Relaxed crystal structures

BaCdO2 (P3121), relaxed in r2SCAN:
{"group": "P3_121", "cell": {"a": 6.15, "c": 7.181}, "sites": [["Cd", "3a", 0.388, 0, "1/3"], ["Ba", "3b", 0.3502, 0, "5/6"], ["O", "6c", 0.4105, 0.3349, 0.2272]]}

MgCdSe2 (P-4m2), relaxed in r2SCAN:
{"group": "P-4m2", "cell": {"a": 4.276, "c": 18.082}, "sites": [["Cd", "1a", 0, 0, 0], ["Cd", "2f", 0.5, 0.5, 0.173], ["Mg", "2e", 0, 0, 0.3395], ["Mg", "1c", 0.5, 0.5, 0.5], ["Se", "2g", 0, 0.5, 0.0865], ["Se", "2g", 0, 0.5, 0.7401], ["Se", "2g", 0, 0.5, 0.4197]]}
